Relaxed point defects in Zr5NbC6 (C2/m)

Each is one defect in a periodic cell, named by the atoms that it adds and removes. Nearby atoms may have rearranged, and its site needn't be the most stable one. Unless it was free, the lattice is the bulk crystal's, which may come from another functional.

S in place of one C atom (C29Nb5SZr25), relaxed in r2SCAN:
60
Lattice="-7.625 0 5.3895 6.6686 4.9514 5.3928 13.3372 19.8057 10.7856" pbc="T T T"
C 0.979 1.621 1.369
Zr -1.021 1.747 2.622
Nb -3.82 0 2.702
Zr 1.908 3.299 2.695
C -5.684 0 4.019
C -2.873 1.625 4.023
C -0.021 3.344 4.016
C 2.896 4.951 4.023
Zr -4.779 1.674 5.369
Zr -1.913 3.303 5.393
Zr 0.948 4.951 5.394
Zr 3.816 6.594 5.378
C -3.793 3.346 6.765
C -0.992 4.951 6.765
C 4.726 4.951 6.756
C 1.925 6.56 6.775
C 4.769 8.295 6.752
C 7.58 9.903 6.758
Nb -2.868 4.951 8.077
Zr -0.012 6.588 8.102
Zr 2.847 8.265 8.1
Nb 5.719 9.903 8.091
Zr 8.577 11.555 8.087
C -1.929 6.572 9.409
C 0.932 8.282 9.417
C 3.841 9.903 9.417
C 6.647 11.51 9.409
C 9.51 13.233 9.4
Zr -0.952 8.262 10.771
Zr 1.902 9.903 10.788
Zr 4.755 11.551 10.786
Zr 10.473 14.854 10.772
Zr 13.343 19.806 10.791
Zr 7.668 13.102 10.881
C 11.438 16.462 12.145
C 2.876 11.508 12.158
C 5.734 13.233 12.159
C 8.539 14.854 12.154
C 14.316 18.185 12.154
Zr 12.316 18.059 13.407
Nb 15.407 19.806 13.37
Zr 3.826 13.183 13.492
Nb 6.657 14.854 13.487
Zr 9.515 16.492 13.492
C 4.801 14.854 14.808
C 7.601 16.475 14.809
C 10.465 18.18 14.809
S 13.37 19.806 14.815
C 16.178 21.427 14.792
Zr 5.717 16.495 16.164
Zr 8.559 18.131 16.154
Zr 11.317 19.806 16.247
Zr 17.153 23.115 16.164
Zr 14.337 21.558 16.274
C 9.486 19.806 17.545
C 12.402 21.427 17.552
C 15.262 23.149 17.56
Zr 10.494 21.477 18.885
Zr 13.325 23.121 18.888
C 11.408 23.136 20.195
